Relaxed point defects in Ho3Tl4 (R-3)

Each is one defect in a periodic cell, named by the atoms that it adds and removes. Nearby atoms may have rearranged, and its site needn't be the most stable one. Unless it was free, the lattice is the bulk crystal's, which may come from another functional.

One Ho vacancy (Ho23Tl32), relaxed in r2SCAN:
55
Lattice="7.0448 -4.0673 -8.5656 0 8.1347 -8.5656 7.0448 4.0673 8.5656" pbc="T T T"
Tl 7.028 4.091 -13.92
Ho 8.892 6.221 -12.176
Ho 7.966 1.398 -12.111
Ho 4.289 4.656 -12.095
Tl 7.089 4.111 -10.76
Ho 5.204 2.099 -9.308
Ho 9.787 3.459 -9.295
Ho 6.208 6.701 -9.299
Tl 8.085 0.856 -8.831
Tl 3.722 4.765 -8.731
Tl 9.292 6.56 -8.736
Tl 6.955 -3.824 -8.442
Tl 7.07 4.103 -7.495
Ho 12.261 6.04 -7.145
Ho 2.734 7.643 -7.145
Tl 8.811 -1.552 -6.757
Tl 11.068 8.932 -6.652
Tl 1.104 4.985 -6.632
Tl 4.774 1.557 -6.264
Tl 10.327 3.38 -6.204
Tl 6.011 7.264 -6.219
Ho 7.858 1.429 -5.76
Ho 4.349 4.685 -5.684
Ho 8.935 6.135 -5.669
Tl 5.932 -0.982 -4.591
Tl 10.752 0.673 -4.472
Tl 2.24 2.546 -4.52
Tl 8.11 8.994 -4.411
Tl 7.061 4.033 -4.244
Tl 11.907 5.623 -4.085
Tl 3.302 7.52 -4.093
Ho 5.211 1.82 -2.927
Ho 9.802 3.534 -2.775
Ho 6.182 6.684 -2.814
Tl 8.155 0.881 -2.335
Tl 3.802 4.637 -2.324
Tl 9.261 6.63 -2.305
Tl 3.313 -0.696 -1.909
Tl 13.002 3.214 -1.883
Tl 4.803 9.668 -1.915
Ho 1.857 2.022 -1.488
Ho 11.369 0.561 -1.443
Ho 7.848 9.626 -1.345
Tl 7.036 3.966 -1.043
Tl 4.927 1.522 0.214
Tl 10.516 3.437 0.278
Tl 5.927 7.13 0.253
Ho 8.901 6.107 0.714
Ho 8.099 1.395 0.769
Ho 4.145 4.513 0.788
Tl 6.992 4.054 2.122
Ho 5.17 1.992 3.577
Ho 9.708 3.502 3.603
Ho 6.184 6.709 3.586
Tl 7.011 4.05 5.366

One Tl vacancy (Ho24Tl31), relaxed in r2SCAN:
55
Lattice="7.0448 -4.0673 -8.5656 0 8.1347 -8.5656 7.0448 4.0673 8.5656" pbc="T T T"
Tl 7.045 4.067 -16.921
Ho 7.943 1.354 -12.117
Ho 4.245 4.646 -12.117
Ho 8.946 6.203 -12.117
Tl 7.045 4.067 -10.917
Ho 5.22 2.053 -9.314
Ho 9.701 3.495 -9.314
Ho 6.213 6.654 -9.314
Tl 8.123 0.868 -8.773
Tl 3.735 4.733 -8.773
Tl 9.276 6.601 -8.773
Tl 7.045 4.067 -7.531
Ho 6.146 -1.354 -7.155
Ho 12.189 5.999 -7.155
Ho 2.8 7.556 -7.155
Tl 9.216 -1.612 -6.605
Tl 1.04 5.027 -6.605
Tl 10.878 8.788 -6.605
Tl 4.826 1.556 -6.245
Tl 10.329 3.401 -6.245
Tl 5.98 7.245 -6.245
Ho 7.918 1.41 -5.708
Ho 4.306 4.64 -5.708
Ho 8.91 6.153 -5.708
Tl 10.805 0.666 -4.462
Tl 2.219 2.511 -4.462
Tl 8.11 9.024 -4.462
Tl 7.045 4.067 -4.307
Tl 6.004 -0.959 -4.102
Tl 11.918 5.68 -4.102
Tl 3.212 7.482 -4.102
Ho 5.197 1.965 -2.872
Ho 9.79 3.518 -2.872
Ho 6.148 6.719 -2.872
Tl 8.129 0.903 -2.336
Tl 3.763 4.71 -2.336
Tl 9.243 6.588 -2.336
Tl 3.31 -0.666 -1.934
Tl 13.011 3.199 -1.934
Tl 4.814 9.669 -1.934
Ho 11.433 0.573 -1.393
Ho 1.824 2.014 -1.393
Ho 7.877 9.615 -1.393
Tl 7.045 4.067 -1.071
Tl 4.847 1.546 0.195
Tl 10.327 3.424 0.195
Tl 5.961 7.231 0.195
Ho 7.941 1.416 0.73
Ho 4.3 4.617 0.73
Ho 8.893 6.17 0.73
Tl 7.045 4.067 2.166
Ho 5.18 1.982 3.567
Ho 9.783 3.495 3.567
Ho 6.171 6.725 3.567
Tl 7.045 4.067 5.39
